Relaxed surfaces of Ho2Re2C3 (C2/m)

Miller indices refer to the conventional cell with roughly a = 11.6 Å, b = 3.2 Å, c = 5.6 Å, beta = 114.0°. A slab's termination, or an adsorbate's site, needn't be the most stable one. Unless it was free, the lattice is the bulk crystal's, which may come from another functional.

A (31-1) slab (15 C, 10 Ho and 10 Re atoms), relaxed in PBEsol:
35
Lattice="6.4542 0 0 -2.035 6.1303 0 0 0 25.7287" pbc="T T F"
C 2.765 1.449 7.989
Ho 0.569 2.361 8.003
Ho 3.735 3.628 8.024
C 1.596 4.673 8.009
Re -0.077 5.785 8.018
C 4.423 6.05 7.966
Re 4.541 0.341 8.429
Re 2.693 1.573 10.126
C 4.486 0.445 10.423
C 0.79 1.955 10.437
C 3.564 3.429 10.419
Ho 1.368 4.371 10.453
Ho -1.798 5.598 10.476
Re 5.33 2.311 10.779
Re 3.513 3.536 12.512
Ho 4.228 0.22 12.832
C 5.277 2.411 12.842
Ho 1.005 1.446 12.896
C 1.599 3.898 12.864
C 4.375 5.385 12.887
Re -0.315 4.259 13.217
Re 4.323 5.485 14.949
C 0.747 1.22 15.305
Ho 4.996 2.197 15.253
Ho 1.83 3.425 15.276
C -0.366 4.367 15.309
C 2.408 5.841 15.292
Re 2.54 0.093 15.603
Re 0.692 1.324 17.3
C 2.468 0.217 17.739
Re 3.275 2.011 17.711
C 1.602 3.122 17.72
Ho -0.537 4.167 17.705
Ho 2.629 5.435 17.725
C 5.23 1.746 17.763

A (001) slab (9 C, 6 Ho and 6 Re atoms), relaxed in PBEsol:
21
Lattice="3.2126 0 0 1.6063 5.8214 0 0 0 28.9187" pbc="T T F"
Re 3.213 3.403 7.827
C 1.606 4.532 7.78
Ho 1.606 0.615 8.353
C 3.213 2.267 9.326
Ho 1.606 3.975 10.32
C 3.213 5.733 10.675
Re 3.213 1.18 10.989
Re 3.212 5.576 12.797
C 3.213 1.032 13.094
Ho 1.607 2.814 13.524
C 3.213 4.503 14.459
Ho 3.212 0.37 15.394
C 1.606 2.153 15.825
Re 3.213 3.43 16.122
Re 1.606 2.004 17.93
C 3.213 3.273 18.244
Ho 1.606 5.031 18.599
C 1.606 0.917 19.592
Ho 3.212 2.57 20.565
C 1.606 4.473 21.139
Re 3.213 5.602 21.091

A (20-1) slab (9 C, 6 Ho and 6 Re atoms), relaxed in PBEsol:
21
Lattice="3.2126 0 0 1.6063 6.2511 0 0 0 28.7437" pbc="T T F"
Ho 3.213 6.157 7.918
C 3.213 3.896 8.492
Re 3.213 2.072 9.531
C 3.213 0.034 9.592
Re 1.606 4.275 9.666
C 1.607 2.458 10.741
Ho 1.607 0.197 11.515
Ho 3.213 3.138 12.456
C 3.213 0.868 13.215
Re 1.606 5.303 14.31
Re 1.606 1.346 14.434
C 1.606 3.325 14.372
C 3.212 5.781 15.529
Ho 3.212 3.511 16.288
Ho 3.212 0.201 17.228
C 1.606 4.191 18.003
Re 1.606 2.374 19.078
C 1.606 0.364 19.152
Re 3.212 4.577 19.213
C 3.212 2.753 20.252
Ho 3.212 0.492 20.825
